Relaxed structures from a DFT study of interstitial H near the interface of amorphous SiO2 on amorphous InGaZnO4 (model 2)

They can include metastable forms and reference structures, such as a clean host or a free molecule. Learned potentials proposed many of the starting structures, and made any amorphous part.

A periodic cell (Ga40HIn40O300Si70Zn40, charge +1), relaxed in HSE06:
491
Lattice="11 11 0 -11 11 0 0 0 26.7144" pbc="T T T"
In -2.668 5.689 0.057
In -0.009 9.033 0.084
O -7.494 9.054 0.122
O 3.533 9.062 0.105
O -4.059 12.42 0.118
O 6.945 12.395 0.117
In -2.609 16.713 0.143
In 0.02 20.033 0.081
Zn -1.997 12.134 0.21
Zn 9.003 12.14 0.22
O -3.78 3.888 0.528
O -3.773 14.918 0.538
Zn -0.31 3.504 0.633
Zn -0.284 14.475 0.647
O -4.287 6.876 0.74
O 6.737 6.879 0.726
O 6.837 9.447 0.849
O -4.181 9.45 0.908
Zn -5.121 11.114 0.949
O -1.254 10.549 0.989
O 9.742 10.52 0.958
Zn 5.874 11.103 0.95
Ga -8.462 10.53 1.108
Ga 2.543 10.528 1.108
Zn 2.683 7.573 1.225
Zn 2.677 18.569 1.239
O -1.267 18.798 1.262
O -1.224 7.854 1.355
O -1.518 2.372 1.748
O 3.992 6.27 1.707
O -1.521 13.38 1.749
O 3.974 17.259 1.713
Zn 2.319 2.573 1.75
O 1.471 9.172 1.807
O -6.773 11.015 1.796
O 4.231 11.008 1.803
Zn 2.341 13.568 1.752
O 1.447 20.175 1.811
O 0.967 4.066 2.036
O 0.981 15.061 2.042
O -1.954 5.321 2.056
O -1.924 16.309 2.103
O -9.376 11.853 2.15
O 1.635 11.855 2.155
Zn -0.279 6.534 2.341
In -2.494 9.232 2.278
In 8.503 9.218 2.251
Zn -0.449 0.743 2.437
Zn -0.448 11.742 2.44
Zn -0.292 17.563 2.361
In -3.104 3.424 2.597
In -5.262 6.654 2.599
In 5.747 6.655 2.603
In -3.102 14.414 2.615
O 1.51 6.834 2.933
O 1.499 17.841 2.935
O -7.482 14.357 2.963
O 3.525 14.356 2.975
In 2.87 5.276 3.206
In 2.862 16.272 3.213
O 7.481 7.637 3.439
O -4.405 13.014 3.392
O 6.601 13.012 3.381
O -3.53 7.639 3.454
Ga -6.444 10.273 3.483
Ga 4.558 10.268 3.49
O -2.077 10.818 3.541
O 8.937 10.802 3.515
O -4.242 5.071 3.645
Ga 1.639 8.589 3.638
Ga 1.639 19.593 3.649
O -7.469 8.766 3.722
O 3.535 8.763 3.729
O -4.235 16.071 3.651
Ga -2.504 5.98 3.804
O -4.648 10.196 3.774
O 6.362 10.19 3.752
Ga -2.502 16.969 3.843
In 0.09 3.631 3.857
In 0.092 14.627 3.858
Zn -6.204 13.41 4.027
Zn 4.807 13.408 4.032
O 0.151 1.648 4.221
O 0.151 12.646 4.22
Zn -9.095 11.831 4.285
Zn 1.908 11.825 4.279
O -1.852 4.05 4.374
O 4.453 6.273 4.421
O -0.916 6.687 4.401
Ga -3.648 11.665 4.437
Ga 7.36 11.663 4.416
O -1.846 15.055 4.395
O 4.445 17.274 4.423
O -0.923 17.714 4.413
O -7.146 11.632 4.511
O 3.86 11.63 4.513
O 0.919 10.011 4.613
O 0.917 21.014 4.619
O 1.553 4.664 5.085
Zn -4.117 8.683 5.122
Zn 6.892 8.685 5.116
Zn -0.92 11.107 5.149
Zn 10.082 11.098 5.144
O 1.551 15.668 5.086
Ga -5.266 16.152 5.34
Ga 5.738 16.152 5.333
Ga -7.282 7.726 5.466
Ga 3.719 7.727 5.463
O 1.789 7.788 5.541
O 1.788 18.791 5.543
O 8.619 12.338 5.634
O -6.441 14.673 5.587
O 4.563 14.673 5.592
O -2.383 12.347 5.651
O -5.973 9.019 5.974
O 5.037 9.019 5.967
Ga 2.77 3.642 6.146
In 0.247 6.363 6.115
O -4.366 6.725 6.138
O 6.648 6.728 6.129
O -2.692 9.57 6.105
O 8.32 9.567 6.097
Ga 2.773 14.642 6.145
In 0.247 17.368 6.125
O 6.169 11.967 6.249
O -4.833 11.968 6.256
O -8.663 12.836 6.269
O 2.336 12.839 6.264
In -1.991 3.242 6.388
O -3.954 4.224 6.406
In -1.989 14.244 6.406
O -3.958 15.228 6.415
Ga 1.097 9.498 6.463
In -6.687 11.07 6.528
In 4.317 11.069 6.528
Ga 1.095 20.502 6.471
O 0.004 10.992 6.915
O -0.002 21.992 6.917
O 3.962 6.694 7.036
O 3.951 17.698 7.043
O -1.454 5.316 7.081
O -1.452 16.319 7.086
Ga -3.265 5.794 7.321
O -8.303 9.895 7.271
O 2.701 9.89 7.264
Zn -3.143 11.387 7.293
Zn 7.857 11.389 7.285
Zn -4.842 13.692 7.289
Zn 6.157 13.693 7.282
Ga -3.264 16.797 7.327
Ga 0.879 1.514 7.409
O -0.141 3.033 7.373
O -0.13 8.341 7.438
Ga 0.882 12.514 7.409
O -0.138 14.034 7.385
O -0.129 19.341 7.443
Zn -5.447 7.747 7.502
Zn 5.558 7.751 7.496
Ga -1.953 8.839 7.58
Ga -1.952 19.842 7.581
O 2.815 4.138 7.9
O 2.808 15.138 7.899
O -2.953 13.279 8.14
O 8.047 13.277 8.13
O 1.049 6.107 8.166
O 1.047 17.11 8.174
O -2.788 7.394 8.338
O -2.787 18.398 8.342
Ga 2.955 5.974 8.37
Ga 2.951 16.973 8.374
Zn -0.08 4.542 8.6
O -6.596 11.631 8.597
O 4.403 11.628 8.595
Zn -0.071 15.541 8.613
O -2.629 10.119 8.787
O 8.368 10.122 8.783
Zn -7.68 13.529 8.888
Zn 3.321 13.53 8.885
O -5.597 14.081 9.018
O 5.4 14.081 9.011
O -3.829 5.268 9.065
O -5.58 8.757 9.059
O 5.419 8.756 9.055
O -9.365 12.486 9.086
O 1.639 12.484 9.086
O -3.823 16.269 9.07
Ga 0.644 7.828 9.227
In -7.457 9.715 9.18
In 3.54 9.713 9.176
Ga 0.644 18.833 9.236
O 2.553 7.748 9.542
O 2.552 18.753 9.552
Ga -2.405 2.706 9.812
O 4.159 5.775 9.814
Ga -2.314 6.199 9.821
Ga -2.399 13.709 9.819
O 4.149 16.771 9.82
Ga -2.311 17.2 9.826
Ga -5.356 15.668 9.926
Ga 5.639 15.668 9.921
O 0.488 9.581 10.042
Zn -1.179 10.582 10.028
Zn 9.814 10.583 10.031
O -1.52 4.4 10.126
O -1.515 15.402 10.134
O 0.483 20.584 10.05
O -1.052 1.518 10.186
O -0.7 7.093 10.23
O -1.047 12.517 10.188
O -0.698 18.093 10.237
In -3.976 8.985 10.301
In 7.02 8.982 10.302
In -5.72 12.366 10.412
In 5.278 12.364 10.408
Ga 0.677 1.999 10.541
Ga 0.682 12.999 10.541
O 1.037 3.793 10.907
O -7.3 13.649 10.862
O 3.7 13.651 10.859
O 1.039 14.795 10.911
Ga 3.675 7.08 11.141
O -7.533 10.567 11.061
O 3.464 10.567 11.056
O -3.644 13.174 11.108
O 7.349 13.168 11.103
Ga 3.671 18.081 11.148
O -3.15 7.154 11.177
O -3.146 18.155 11.183
O -4.91 10.659 11.294
O 6.083 10.656 11.294
O -2.292 9.752 11.528
O 8.702 9.753 11.528
Ga 2.736 3.898 11.695
In -9.449 10.113 11.748
In 1.549 10.11 11.743
Ga 2.741 14.901 11.696
O 5.92 15.765 11.746
O -5.07 15.767 11.752
Zn -0.431 4.681 11.917
O -5.732 7.874 11.884
O 5.271 7.875 11.881
Zn -0.425 15.687 11.925
O 0.91 1.102 12.117
O 0.912 12.101 12.117
O 2.986 5.674 12.247
In -1.369 7.96 12.246
O 2.678 8.259 12.274
O 2.981 16.677 12.256
In -1.367 18.966 12.25
O 2.677 19.262 12.284
In -3.376 11.42 12.431
In 7.61 11.417 12.438
In 4.367 9.647 12.749
Zn -4.076 14.408 12.687
Zn 6.91 14.403 12.679
O -0.252 6.321 12.832
In -4.335 6.437 12.771
In -6.631 9.647 12.752
O -0.252 17.326 12.842
In -4.333 17.442 12.775
Zn 1.433 7.056 13.178
Zn 1.437 18.056 13.188
O 0.288 9.064 13.298
O 0.285 20.069 13.304
O 2.613 3.423 13.47
O -4.801 12.836 13.488
O 6.184 12.838 13.493
O 2.619 14.418 13.468
O -0.667 3.456 13.621
O -2.931 4.728 13.563
O -0.658 14.476 13.642
O -2.928 15.737 13.587
O -2.86 7.586 13.832
O -8.575 10.485 13.8
O 2.428 10.476 13.795
O -2.858 18.593 13.841
In 0.956 2.12 13.895
O -2.055 11.688 13.878
O 8.934 11.666 13.884
In 0.955 13.12 13.892
O -5.43 10.481 14.173
O 5.57 10.482 14.171
In 3.461 5.106 14.268
In 3.461 16.098 14.278
O -5.729 6.229 14.422
O 5.271 6.237 14.421
Si 1.121 9.855 14.48
Si 1.12 20.86 14.485
Si -1.832 4.083 14.59
Si -1.825 15.096 14.612
Si -5.386 11.988 14.746
Si 5.605 11.987 14.752
O -10.85 11.067 15.006
O 0.154 11.067 14.996
O 2.16 6.516 15.075
O 2.165 17.514 15.088
Si -1.483 10.958 15.159
Si 9.514 10.954 15.171
O 4.161 12.545 15.244
O -6.827 12.56 15.226
O -2.689 3.005 15.449
Si -2.843 8.093 15.366
O -2.01 9.46 15.361
O 9 9.453 15.392
Si -2.853 19.099 15.374
O -2.678 14.014 15.47
O -6.977 8.24 15.635
O 4.013 8.242 15.628
O 1.649 2.448 15.742
Si -5.705 7.242 15.719
Si 5.289 7.252 15.716
O 1.639 13.456 15.739
O -1.143 4.994 15.765
O -4.406 8.155 15.812
O 6.581 8.176 15.806
O 1.422 8.92 15.755
O -1.143 16.008 15.799
O 1.429 19.921 15.756
Si 2.506 7.775 16.049
O -4.4 12.126 16.039
O 6.594 12.127 16.043
Si -7.822 13.43 16.124
Si 3.164 13.42 16.137
Si 2.516 18.778 16.054
O 3.87 4.011 16.153
O 3.869 14.995 16.162
O -2.168 7.195 16.505
O -1.82 11.753 16.515
O 9.174 11.758 16.521
Si -3.019 12.825 16.499
Si 7.975 12.833 16.498
O -2.213 18.191 16.53
O -5.912 6.226 16.963
O 5.099 6.234 16.963
Si -1.606 5.813 17.085
Si -1.627 16.823 17.113
Si 4.655 4.755 17.42
Si 4.65 15.748 17.428
O 2.533 7.506 17.626
O 2.531 18.519 17.636
O -7.787 12.987 17.666
O 3.168 12.972 17.677
O -5.077 14.891 17.827
O -2.745 5.032 17.924
O 5.918 14.895 17.851
O -3.057 13.376 18.017
O 7.945 13.394 18.011
O -2.741 16.02 17.963
O -0.449 6.171 18.158
O -0.505 17.233 18.216
O 0.801 0.808 18.383
O 0.746 11.804 18.41
Si -3.608 3.813 18.516
Si -3.617 14.791 18.512
O 3.667 4.837 18.667
O 3.643 15.838 18.661
Si -8.931 12.797 18.775
Si 2.018 12.785 18.784
Si 2.571 7.921 19.184
O -1.129 9.787 19.249
Si 2.587 18.928 19.194
O -1.065 20.785 19.202
O 1.431 3.194 19.269
O 1.398 14.199 19.272
O -7.996 9.462 19.45
O 2.98 9.46 19.43
Si 10.907 11.082 19.524
Si -0.146 11.063 19.556
Si -0.144 6.548 19.709
O 1.136 7.521 19.779
Si -0.124 17.567 19.75
O 1.139 18.554 19.791
O 3.658 7.063 20
O -8.065 12.09 19.95
O 2.89 12.086 19.962
O 3.648 18.051 20.014
O -3.655 3.846 20.125
O -3.689 14.821 20.124
Si 3.798 5.475 20.153
Si 3.804 16.461 20.152
O -1.06 1.14 20.301
O -1.302 7.436 20.428
O -1.074 12.141 20.352
O 0.127 5.146 20.497
Si -8.409 10.621 20.511
Si 2.556 10.606 20.502
O 0.136 16.167 20.534
Si -1.669 20.058 20.537
Si -1.7 8.997 20.591
O -10.011 10.543 20.611
O 0.962 10.515 20.617
O -1.245 18.475 20.583
Si 1.27 4.005 20.659
Si 1.272 14.998 20.669
O 5.258 16.253 20.739
O 5.25 5.269 20.769
O 7.734 9.086 20.876
O 2.655 4.768 21.033
O -3.288 9.057 20.957
O 2.658 15.756 21.036
Si -4.555 15.394 21.354
Si 6.489 15.444 21.363
Si 9.419 11.627 21.75
O 1.007 2.881 21.79
O -1.168 9.982 21.825
O 9.837 10.008 21.795
Si -1.595 11.588 21.791
O 0.996 13.881 21.798
O 3.203 10.465 21.946
O -3.213 11.537 21.91
O 7.798 11.56 21.857
O -7.779 10.494 21.961
Si 7.25 10.043 22.129
O -3.644 5.463 22.228
O 5.671 9.901 22.241
Si -3.734 10.006 22.224
O -5.174 14.215 22.247
O 5.861 14.249 22.245
O -3.649 16.388 22.249
O -5.326 9.877 22.311
H -1.612 18.366 22.492
O -0.948 1.537 22.906
O -0.95 12.522 22.935
Si -6.579 10.593 23.014
Si 4.414 10.605 22.975
Si 0.475 2.28 23.18
Si 0.476 13.254 23.183
O 4.877 12.097 23.349
O -2.152 18.33 23.309
O -1.392 4.967 23.408
O -2.182 7.382 23.372
O -6.114 12.08 23.424
O -1.367 15.958 23.42
Si -2.747 5.863 23.507
Si -2.782 16.701 23.543
O 7.86 9.67 23.602
Si -5.714 13.615 23.628
Si 5.296 13.626 23.6
O -3.137 9.711 23.709
O -9.63 12.217 24.029
O 1.388 12.209 24.03
O 0.471 3.484 24.234
O -7.068 14.347 24.179
O 3.941 14.349 24.17
O 0.487 14.471 24.233
O 0.917 6.005 24.293
O -7.104 9.878 24.346
O 3.945 9.883 24.324
O 0.915 17.01 24.297
Si -2.121 8.639 24.391
Si -2.129 19.712 24.391
Si -0.239 4.89 24.509
Si -0.205 15.867 24.537
O 6.443 13.795 24.74
O -4.552 13.855 24.746
O 3.197 7.348 24.773
O 3.221 18.337 24.79
O -0.677 20.12 24.811
O -3.48 5.61 24.891
O -0.691 9.142 24.86
O -3.45 16.65 24.945
Si 3.997 8.643 25.344
Si 2.046 6.379 25.386
O 5.572 8.262 25.438
Si -6.995 8.645 25.367
Si 2.063 17.377 25.391
O -5.417 8.311 25.473
Si 1.196 1.277 25.657
Si 3.446 3.524 25.71
O 8.129 8.135 25.694
Si 1.206 12.269 25.658
Si 3.454 14.516 25.701
O -2.836 8.145 25.79
O 2.761 4.969 25.898
O 2.753 15.958 25.893
O -0.798 4.897 26.048
O -0.793 15.883 26.056
O -0.226 1.829 26.185
O 2.363 2.373 26.248
O -0.215 12.83 26.183
O 2.368 13.374 26.244
O -9.475 10.816 26.261
O 1.544 10.818 26.264
Si -4.654 13.889 26.373
Si 6.344 13.86 26.361
Si 6.733 8.207 26.522
O 1.316 7.152 26.596
Si -4.249 8.222 26.554
O 4.746 14.161 26.65
O 1.313 18.159 26.585
O -6.255 14.175 26.656

A periodic cell (Ga40HIn40O300Si70Zn40, net moment 1 μB), relaxed in HSE06:
491
Lattice="11 11 0 -11 11 0 0 0 26.7144" pbc="T T T"
In -2.656 5.701 0.05
In -2.683 16.661 0.046
O -7.478 9.107 0.125
In 0.027 9.067 0.092
O 3.606 9.135 0.142
O -4.063 12.404 0.094
O 6.963 12.403 0.14
Zn -1.994 12.149 0.198
Zn 9.013 12.168 0.229
In 0.039 20.024 0.154
O -3.752 3.896 0.516
O -3.805 14.888 0.524
Zn -0.31 3.572 0.633
Zn -0.306 14.515 0.635
O 6.729 6.884 0.74
O -4.253 6.881 0.752
O -4.184 9.448 0.928
O 6.868 9.458 0.939
Zn -5.125 11.111 0.93
O -1.244 10.571 0.991
O 9.772 10.573 0.987
Zn 5.897 11.104 0.976
Ga -8.454 10.593 1.081
Ga 2.57 10.58 1.129
Zn 2.727 18.609 1.248
Zn 2.74 7.645 1.256
O -1.191 7.885 1.361
O -1.17 18.889 1.444
Zn 2.334 2.626 1.708
O 3.999 6.299 1.718
O -1.527 13.394 1.736
Zn 2.32 13.622 1.737
O 4.012 17.287 1.724
O -1.495 2.425 1.769
O 1.505 9.219 1.828
O -6.767 11.056 1.797
O 4.25 11.069 1.836
O 1.497 20.224 1.811
O 0.979 4.12 2.036
O 0.953 15.113 2.046
O -1.958 16.331 2.046
O -1.943 5.345 2.063
O -9.361 11.911 2.143
O 1.639 11.901 2.166
Zn -0.261 6.551 2.338
In -2.474 9.25 2.275
In 8.542 9.256 2.309
Zn -0.243 17.494 2.335
Zn -0.433 0.783 2.431
Zn -0.447 11.777 2.435
In -3.101 3.445 2.603
In -5.233 6.683 2.614
In 5.759 6.679 2.606
In -3.11 14.432 2.594
O 1.517 6.867 2.949
O 1.532 17.865 2.944
O -7.48 14.385 2.954
O 3.506 14.382 2.979
In 2.87 5.303 3.202
In 2.886 16.307 3.221
O -4.405 13.031 3.389
O 6.6 13.043 3.399
O -3.51 7.659 3.466
O 7.485 7.653 3.469
Ga -6.444 10.295 3.473
Ga 4.565 10.294 3.506
O -2.076 10.834 3.542
O 8.932 10.859 3.543
Ga 1.646 8.617 3.649
O -4.237 16.085 3.643
Ga 1.643 19.616 3.637
O -4.23 5.09 3.655
O -7.462 8.789 3.736
O 3.544 8.787 3.743
In 0.09 3.65 3.84
Ga -2.488 5.996 3.812
O -4.652 10.208 3.783
O 6.362 10.214 3.792
Ga -2.493 16.99 3.797
In 0.094 14.652 3.868
Zn -6.206 13.428 4.01
Zn 4.796 13.427 4.022
O 0.163 1.673 4.229
O 0.147 12.668 4.227
Zn -9.086 11.85 4.258
Zn 1.908 11.852 4.278
O -1.844 4.073 4.386
O 4.451 6.29 4.427
O -0.906 6.707 4.412
Ga -3.649 11.682 4.428
Ga 7.356 11.693 4.439
O -1.855 15.056 4.373
O 4.459 17.296 4.435
O -0.898 17.668 4.402
O -7.145 11.651 4.507
O 3.859 11.652 4.53
O 0.922 10.033 4.624
O 0.92 21.033 4.611
O 1.55 4.676 5.089
Zn -4.118 8.703 5.125
Zn 6.883 8.696 5.131
Zn -0.916 11.122 5.146
Zn 10.092 11.137 5.145
O 1.555 15.681 5.099
Ga -5.262 16.16 5.326
Ga 5.743 16.164 5.339
Ga -7.285 7.745 5.472
Ga 3.719 7.74 5.471
O 1.786 18.807 5.547
O 1.79 7.808 5.555
O -2.386 12.352 5.649
O -6.441 14.684 5.582
O 4.563 14.688 5.589
O 8.621 12.362 5.657
O -5.969 9.028 5.989
O 5.033 9.029 5.991
Ga 2.771 3.653 6.142
In 0.253 6.37 6.116
O -4.359 6.736 6.148
O 6.634 6.732 6.138
O -2.692 9.576 6.114
O 8.314 9.578 6.106
Ga 2.776 14.652 6.15
In 0.254 17.367 6.119
O -4.837 11.973 6.253
O 6.171 11.978 6.266
O -8.651 12.845 6.278
O 2.335 12.85 6.27
In -1.986 3.262 6.397
O -3.955 4.234 6.417
In -1.993 14.252 6.39
O -3.958 15.23 6.402
Ga 1.094 9.51 6.472
In -6.694 11.079 6.521
In 4.316 11.079 6.539
Ga 1.092 20.507 6.46
O -0.001 0 6.916
O -0.005 11 6.92
O 3.949 6.705 7.045
O 3.946 17.705 7.045
O -1.455 5.327 7.097
O -1.458 16.321 7.09
Ga -3.265 5.803 7.333
O -8.308 9.899 7.266
O 2.695 9.906 7.277
Zn -3.147 11.391 7.288
Zn 7.863 11.397 7.293
Zn -4.845 13.697 7.271
Zn 6.164 13.701 7.293
Ga -3.269 16.798 7.316
Ga 0.884 1.52 7.406
O -0.139 3.037 7.385
O -0.134 8.348 7.446
Ga 0.879 12.52 7.407
O -0.145 14.036 7.378
O -0.133 19.344 7.439
Zn -5.448 7.749 7.504
Zn 5.555 7.745 7.506
Ga -1.956 8.844 7.588
Ga -1.954 19.841 7.579
O 2.806 4.145 7.898
O 2.815 15.139 7.907
O -2.959 13.282 8.132
O 8.049 13.287 8.137
O 1.04 6.113 8.17
O 1.044 17.107 8.168
O -2.796 18.4 8.339
Ga 2.943 5.981 8.371
O -2.792 7.403 8.359
Ga 2.951 16.974 8.377
Zn -0.076 4.544 8.61
O -6.597 11.613 8.594
O 4.406 11.623 8.608
Zn -0.078 15.539 8.607
O -2.639 10.124 8.792
O 8.368 10.121 8.788
Zn -7.683 13.531 8.877
Zn 3.321 13.529 8.894
O -5.614 14.072 8.996
O 5.399 14.076 9.022
O -3.827 5.266 9.074
O -5.59 8.738 9.072
O 5.416 8.741 9.071
O -9.361 12.481 9.084
O 1.638 12.482 9.083
O -3.841 16.269 9.057
Ga 0.637 7.831 9.23
In -7.464 9.702 9.171
In 3.543 9.704 9.18
Ga 0.639 18.823 9.225
O 2.547 18.741 9.55
O 2.545 7.749 9.55
Ga -2.402 2.704 9.817
O 4.139 5.768 9.815
Ga -2.311 6.192 9.832
Ga -2.411 13.695 9.814
O 4.151 16.764 9.822
Ga -2.321 17.19 9.812
Ga -5.377 15.66 9.899
Ga 5.641 15.663 9.929
O 0.479 9.582 10.041
Zn -1.19 10.578 10.038
Zn 9.82 10.576 10.029
O 0.484 20.573 10.041
O -1.518 4.395 10.138
O -1.531 15.392 10.121
O -1.051 1.51 10.184
O -0.699 7.088 10.24
O -1.054 12.513 10.192
O -0.708 18.085 10.223
In -3.975 8.964 10.296
In 7.032 8.979 10.293
In -5.73 12.34 10.397
In 5.277 12.355 10.42
Ga 0.678 1.99 10.536
Ga 0.679 12.989 10.538
O 1.036 3.783 10.909
O -7.3 13.636 10.853
O 3.699 13.641 10.871
O 1.041 14.788 10.884
O 3.471 10.548 11.065
O -7.545 10.555 11.053
O -3.67 13.134 11.089
O 7.354 13.16 11.104
Ga 3.669 18.068 11.149
O -3.151 7.137 11.191
Ga 3.67 7.062 11.153
O -3.157 18.142 11.169
O -4.928 10.63 11.297
O 6.091 10.642 11.295
O -2.302 9.733 11.526
O 8.711 9.738 11.526
Ga 2.737 3.881 11.693
In -9.458 10.098 11.744
In 1.551 10.092 11.738
Ga 2.731 14.894 11.696
O -5.116 15.747 11.725
O 5.924 15.752 11.754
Zn -0.435 4.661 11.93
O 5.26 7.85 11.901
O -5.738 7.854 11.887
Zn -0.436 15.658 11.898
O 0.898 1.085 12.109
O 0.923 12.083 12.106
In -1.37 18.938 12.238
O 2.98 5.651 12.261
In -1.371 7.948 12.257
O 2.669 8.24 12.28
O 2.982 16.666 12.259
O 2.671 19.25 12.28
In -3.4 11.39 12.437
In 7.625 11.406 12.427
Zn -4.162 14.359 12.643
In -6.638 9.63 12.737
Zn 6.918 14.39 12.684
O -0.258 6.304 12.841
In -4.345 6.425 12.783
In 4.366 9.626 12.76
O -0.248 17.296 12.814
In -4.337 17.403 12.753
Zn 1.443 7.008 13.172
Zn 1.429 18.04 13.186
O 0.281 9.054 13.289
O 0.273 20.047 13.295
O 2.617 3.379 13.461
O -4.845 12.797 13.494
O 6.196 12.814 13.478
O -0.703 14.364 13.533
O 2.585 14.421 13.469
O -2.957 15.664 13.478
O -0.668 3.44 13.63
O -2.934 4.71 13.584
O -2.872 7.575 13.839
O -8.6 10.475 13.795
O 2.426 10.466 13.791
O -2.851 18.543 13.821
In 0.95 2.089 13.894
O -2.058 11.617 13.866
O 8.922 11.669 13.891
In 0.958 13.087 13.891
O -5.45 10.441 14.177
O 5.559 10.466 14.186
In 3.47 5.041 14.283
In 3.44 16.091 14.289
O -5.751 6.228 14.429
O 5.292 6.157 14.416
Si 1.125 9.829 14.471
Si -1.871 14.991 14.493
Si 1.098 20.843 14.479
Si -1.828 4.067 14.607
Si 5.606 11.979 14.743
Si -5.415 11.945 14.76
O -10.873 11.049 15
O 0.156 11.032 15.005
O 2.177 6.47 15.06
O 2.144 17.508 15.088
Si -1.481 10.917 15.162
Si 9.492 10.937 15.173
O 4.165 12.572 15.196
O -6.854 12.499 15.268
Si -2.865 8.073 15.376
O -2 9.42 15.392
O 8.971 9.435 15.359
O -2.731 13.943 15.386
Si -2.812 19.04 15.358
O -2.674 2.992 15.48
O -7.01 8.236 15.644
O 4.05 8.186 15.595
O -1.163 15.916 15.622
O 1.624 2.414 15.745
Si -5.733 7.246 15.723
Si 5.315 7.178 15.708
O 1.451 8.878 15.726
O 1.641 13.423 15.742
O -1.131 4.989 15.77
O 6.631 8.063 15.83
O -4.432 8.16 15.806
O 1.399 19.909 15.751
Si 2.537 7.734 16.02
O -4.415 12.074 16.042
O 6.579 12.129 16.043
Si 3.17 13.407 16.129
Si 2.483 18.769 16.065
O 3.842 3.935 16.188
Si -7.86 13.357 16.172
O 3.838 15 16.18
O -2.225 7.155 16.517
O -1.822 11.735 16.5
O 9.149 11.724 16.532
Si -3.033 12.793 16.474
Si 7.964 12.815 16.516
O -2.062 18.147 16.457
O 5.083 6.17 16.95
O -5.938 6.235 16.97
Si -1.577 16.705 16.963
Si -1.603 5.798 17.094
Si 4.645 4.699 17.431
Si 4.642 15.753 17.436
O 2.554 7.463 17.593
O 2.486 18.525 17.644
O -7.868 12.87 17.7
O 3.234 12.911 17.651
O -5.086 14.841 17.837
O 5.931 14.903 17.794
O -2.756 15.992 17.812
O -2.71 4.995 17.948
O -3.044 13.37 17.98
O 7.92 13.369 18.033
O -0.32 16.863 17.962
O -0.447 6.2 18.151
O 0.861 11.715 18.447
Si -3.622 3.801 18.514
Si -3.598 14.791 18.475
O 0.722 0.761 18.578
O 3.662 4.813 18.674
O 3.683 15.838 18.702
Si 2.126 12.714 18.797
Si -8.972 12.726 18.864
Si 2.603 7.908 19.142
Si 2.409 18.877 19.218
O 1.471 3.176 19.305
O 3.007 9.451 19.349
O -1.019 9.757 19.302
O 1.502 14.118 19.271
O -8.333 9.43 19.537
Si -0.234 17.303 19.52
O -1.02 20.735 19.454
Si -0.024 11.019 19.623
Si -0.115 6.559 19.701
O 0.976 18.356 19.718
O 1.169 7.526 19.752
Si 10.813 11.089 19.757
O -1.575 18.13 19.919
O 3.703 7.074 19.958
O -8.095 12.02 20.032
O 3.024 12.037 19.966
O 3.536 18.073 20.033
O -3.729 3.875 20.114
Si 3.846 5.489 20.14
O -3.624 14.863 20.083
Si 3.772 16.494 20.188
O -1.16 1.21 20.429
O -0.962 12.12 20.374
O 0.06 15.982 20.423
O 0.165 5.157 20.474
O -1.26 7.427 20.464
Si 2.684 10.555 20.499
Si -1.641 8.991 20.634
Si -8.538 10.596 20.649
Si 1.278 14.93 20.647
Si -1.483 19.624 20.602
Si 1.325 4.039 20.663
O 1.089 10.504 20.702
O -5.694 16.283 20.714
O 5.227 16.349 20.812
O -10.122 10.696 20.932
O 2.696 4.821 21.038
O -3.233 9.071 20.975
O 2.618 15.761 21.038
O 8.062 9.103 21.173
Si -4.476 15.45 21.332
Si 6.472 15.506 21.374
H -0.479 19.501 21.643
O 1.081 2.962 21.831
Si -1.536 11.595 21.803
O 1.045 13.827 21.8
O -1.112 9.986 21.86
O 3.453 10.319 21.866
O -3.156 11.557 21.874
O -7.775 10.373 22.015
O 7.788 11.64 22.047
Si 9.358 12.012 21.964
O -3.579 5.481 22.208
Si -3.694 10.043 22.222
O -5.123 14.265 22.214
O -3.6 16.449 22.21
O -5.284 9.919 22.299
O 5.862 14.316 22.265
Si 7.483 10.05 22.351
O 5.902 9.81 22.465
O 10.095 10.636 22.532
O -1.144 2.218 22.91
Si -6.548 10.61 23.009
Si 4.573 10.56 22.983
O -0.925 12.528 22.961
Si 0.425 2.525 23.224
Si 0.499 13.268 23.201
O -6.16 12.138 23.314
O 4.942 12.099 23.257
O -1.302 5.099 23.433
O -2.21 7.453 23.364
O -1.36 16.001 23.417
O -2.225 18.39 23.397
Si -2.71 5.912 23.498
Si -2.742 16.853 23.511
Si 5.321 13.618 23.591
Si -5.709 13.655 23.57
O -3.115 9.783 23.724
O 8.154 9.824 23.82
O 1.182 1.313 24.004
O 1.412 12.227 24.053
O -7.055 14.4 24.136
O 3.953 14.299 24.179
O 0.495 14.497 24.229
O 0.636 3.697 24.294
O 0.965 6.201 24.316
O 0.952 17.012 24.324
Si -2.116 8.692 24.402
O -7 9.943 24.393
O 3.99 9.957 24.353
Si -0.162 5.063 24.546
Si -0.209 15.903 24.518
Si -1.995 19.588 24.457
O -4.567 13.809 24.719
O 6.46 13.779 24.742
O 3.306 7.418 24.816
O 3.209 18.391 24.802
O -3.449 5.624 24.874
O -0.681 9.174 24.876
O -3.491 16.587 24.882
O -0.52 19.918 24.917
Si 2.126 6.476 25.405
Si -6.978 8.676 25.377
Si 4.088 8.725 25.381
Si 2.084 17.388 25.415
O -5.414 8.28 25.498
O 5.67 8.384 25.47
Si 1.15 1.349 25.638
Si 3.446 3.571 25.663
Si 1.22 12.292 25.675
Si 3.482 14.521 25.705
O -2.829 8.181 25.795
O -2.763 19.134 25.84
O 2.801 5.035 25.875
O 2.827 15.979 25.885
O -0.794 15.904 26.049
O -0.743 5.027 26.078
O -0.259 1.922 26.186
O 2.337 2.445 26.202
O -9.463 10.909 26.245
O -0.204 12.847 26.194
O 1.562 10.842 26.287
O 2.377 13.403 26.27
Si -4.674 13.866 26.339
Si 6.365 13.859 26.361
O 1.392 7.234 26.621
Si -4.238 8.227 26.566
Si 6.808 8.241 26.575
O -6.272 14.173 26.619
O 4.772 14.162 26.658
O 1.36 18.113 26.656
